Relaxed structures from a DFT study of a free-standing (100) film of 8 cation layers cut from tetragonal (P42/nmc) HfO2; indexed on a 3.6 × 3.6 × 5.2 Å cell, at -1.5% biaxial strain, bare

They can include metastable forms, forms that only their symmetry keeps from distorting, and reference structures, such as a clean host or a free molecule. Many lattices were held, and may come from another functional. Learned potentials proposed many of the starting structures, and made any amorphous part.

A bulk crystal (HfO2), relaxed in r2SCAN+rVV10 with the lattice of the film's plane held:
{"group": "Pmmn", "origin": 2, "cell": {"a": 3.512, "b": 3.608, "c": 5.08}, "sites": [["Hf", "2a", 0.25, 0.25, 0.7484], ["O", "2b", 0.25, 0.75, 0.0417], ["O", "2b", 0.25, 0.75, 0.545]]}

A film (16 Hf and 32 O atoms), relaxed in r2SCAN+rVV10:
48
Lattice="5.0797 0 0 0 7.0236 0 0 0 27.2" pbc="T T F"
O 0.254 1.75 7.011
O 0.254 5.262 7.011
O 2.668 1.751 7.085
O 2.668 5.263 7.085
Hf 1.402 3.507 7.397
Hf 1.402 7.018 7.397
Hf 3.996 1.751 8.606
Hf 3.996 5.263 8.606
O 0.041 3.507 8.868
O 0.041 7.018 8.868
O 2.64 3.507 8.991
O 2.64 7.019 8.991
O 3.613 1.752 10.748
O 3.613 5.264 10.748
O 1.124 1.752 10.861
O 1.124 5.263 10.861
Hf 2.171 3.507 11.068
Hf 2.171 7.019 11.068
Hf 4.8 1.752 12.421
Hf 4.8 5.264 12.421
O 0.774 3.508 12.636
O 0.774 7.02 12.636
O 3.368 3.508 12.71
O 3.368 7.02 12.71
O 4.256 1.752 14.49
O 4.256 5.264 14.49
O 1.77 1.754 14.564
O 1.77 5.265 14.564
Hf 2.824 3.51 14.779
Hf 2.824 7.021 14.779
Hf 0.374 1.754 16.132
Hf 0.374 5.265 16.132
O 1.421 3.509 16.34
O 1.421 7.021 16.34
O 4.012 3.509 16.452
O 4.012 7.021 16.452
O 4.985 1.753 18.209
O 4.985 5.265 18.209
O 2.505 1.753 18.332
O 2.505 5.265 18.332
Hf 3.629 3.509 18.594
Hf 3.629 7.021 18.594
Hf 1.144 1.753 19.803
Hf 1.144 5.265 19.803
O 4.958 3.509 20.115
O 4.958 7.02 20.115
O 2.292 3.509 20.189
O 2.292 7.021 20.189
